Relaxed structures: MoS2 on HfSSe

In the stack, the two sheets are strained by up to about 3% to share a cell.

The stack (Hf3Mo4S11Se3), relaxed in r2SCAN+rVV10:
21
Lattice="6.3691 0 0 3.1846 5.5158 0 0 0 23.5121" pbc="T T F"
S 5.308 1.839 6.996
S 2.124 3.678 6.995
S 5.308 5.515 6.995
Hf 0.001 0 8.387
Hf 3.185 1.838 8.385
Hf 6.37 3.677 8.387
Se 4.244 0.002 9.997
Se 1.066 1.838 9.994
Se 4.246 3.676 9.999
S 3.493 2.007 13.4
S 6.674 2.009 13.408
S 5.089 4.768 13.402
S 8.273 4.763 13.405
Mo 0.31 0.17 14.957
Mo 3.495 0.17 14.956
Mo 1.902 2.927 14.957
Mo 5.086 2.929 14.957
S 3.494 2.009 16.509
S 6.678 2.009 16.509
S 5.086 4.767 16.509
S 8.271 4.767 16.509
